Relaxed structures: Si0.8125Ge0.1875/Si0.0625Ge0.90625Sn0.03125 on Si(110)

Each layer is strained to the substrate's lattice, and an alloy is one quasirandom cell.

A superlattice of the two layers (Ge70Si56Sn2), relaxed in r2SCAN:
128
Lattice="7.682 0 0 0 10.864 0 0 0 31.9001" pbc="T T T"
Si 3.863 0.003 0.992
Si 7.657 0.026 1.006
Si 5.766 4.042 1.013
Si 1.916 4.083 0.967
Si 3.864 5.383 0.989
Si 7.659 5.391 0.992
Si 5.765 9.508 0.967
Si 1.915 9.616 1.083
Ge 3.849 1.388 2.931
Si 7.673 1.389 2.92
Si 1.897 2.753 2.902
Si 3.868 6.76 2.89
Si 7.655 6.761 2.9
Ge 1.922 8.123 2.918
Si 5.759 8.122 2.862
Si 5.785 2.751 2.958
Si 7.677 0.018 4.823
Si 1.92 4.115 4.819
Si 3.845 5.457 4.848
Ge 5.761 9.483 4.832
Si 3.848 0.02 4.879
Si 5.76 4.101 4.875
Si 7.677 5.454 4.86
Ge 1.922 9.509 4.906
Si 3.871 1.354 6.798
Ge 7.651 1.352 6.791
Ge 1.945 2.75 6.783
Si 5.738 2.751 6.799
Si 0 6.786 6.803
Si 3.84 6.786 6.802
Si 1.917 8.132 6.84
Si 5.765 8.133 6.81
Si 1.92 4.103 8.748
Si 5.761 4.079 8.729
Si 3.848 5.433 8.732
Si 7.674 5.434 8.725
Si 1.921 9.523 8.716
Si 5.762 9.494 8.729
Si 3.85 10.856 8.708
Si 7.675 10.856 8.753
Ge 1.924 8.132 10.645
Si 5.758 8.134 10.643
Ge 3.842 1.372 10.663
Si 7.68 1.372 10.663
Si 1.897 2.749 10.662
Si 5.785 2.748 10.663
Si 3.87 6.769 10.658
Si 7.654 6.77 10.657
Si 3.852 0.026 12.629
Si 7.673 0.027 12.586
Si 1.92 4.114 12.574
Si 5.761 4.085 12.598
Si 3.849 5.443 12.595
Si 7.673 5.443 12.6
Ge 1.921 9.527 12.628
Ge 5.762 9.492 12.61
Si 3.868 1.371 14.534
Ge 7.655 1.368 14.544
Ge 1.947 2.748 14.53
Si 5.738 2.743 14.52
Si 0.002 6.79 14.527
Si 3.839 6.792 14.531
Si 1.916 8.119 14.539
Si 5.766 8.115 14.565
Ge 3.845 0.025 16.502
Ge 5.759 4.058 16.501
Ge 3.844 5.487 16.536
Ge 7.679 5.481 16.522
Ge 1.921 9.46 16.494
Ge 5.762 9.455 16.545
Ge 7.681 0.025 16.57
Ge 1.921 4.061 16.571
Ge 5.788 2.724 18.522
Ge 1.924 8.172 18.536
Ge 3.858 1.326 18.551
Si 7.666 1.333 18.566
Ge 1.897 2.702 18.59
Ge 3.852 6.769 18.598
Ge 7.672 6.771 18.584
Ge 5.76 8.203 18.632
Ge 1.913 9.569 20.488
Ge 3.887 0.032 20.602
Ge 7.633 0.06 20.584
Ge 1.917 4.023 20.632
Ge 5.766 3.99 20.585
Ge 3.858 5.411 20.61
Ge 7.666 5.42 20.604
Si 5.768 9.491 20.637
Sn 1.915 8.2 22.644
Ge 5.768 8.188 22.649
Ge -0.001 1.318 22.68
Ge 3.842 1.319 22.672
Ge 1.92 2.733 22.687
Ge 5.763 2.732 22.67
Ge 3.926 6.686 22.668
Ge 7.598 6.68 22.665
Ge 3.86 0.04 24.742
Ge 1.917 4.04 24.741
Ge 5.764 4.013 24.74
Ge 3.86 5.434 24.744
Ge 7.663 5.439 24.741
Ge 5.767 9.47 24.731
Ge 7.66 0.066 24.774
Ge 1.913 9.549 24.812
Ge 3.864 1.341 26.782
Si 7.661 1.348 26.782
Ge 1.896 2.707 26.787
Ge 5.788 2.728 26.782
Ge 3.852 6.76 26.786
Ge 7.672 6.761 26.786
Ge 1.921 8.163 26.771
Ge 5.761 8.194 26.807
Ge 1.914 9.546 28.73
Ge 3.883 0.023 28.814
Ge 7.638 0.047 28.782
Ge 1.917 4.026 28.833
Ge 5.765 4.009 28.827
Ge 3.853 5.426 28.819
Ge 7.669 5.433 28.824
Si 5.766 9.48 28.819
Ge 3.845 1.303 30.891
Ge 7.678 1.303 30.882
Ge 1.919 2.734 30.893
Ge 5.763 2.739 30.907
Ge 3.931 6.679 30.893
Ge 7.591 6.676 30.897
Sn 1.916 8.202 30.901
Ge 5.765 8.206 30.85
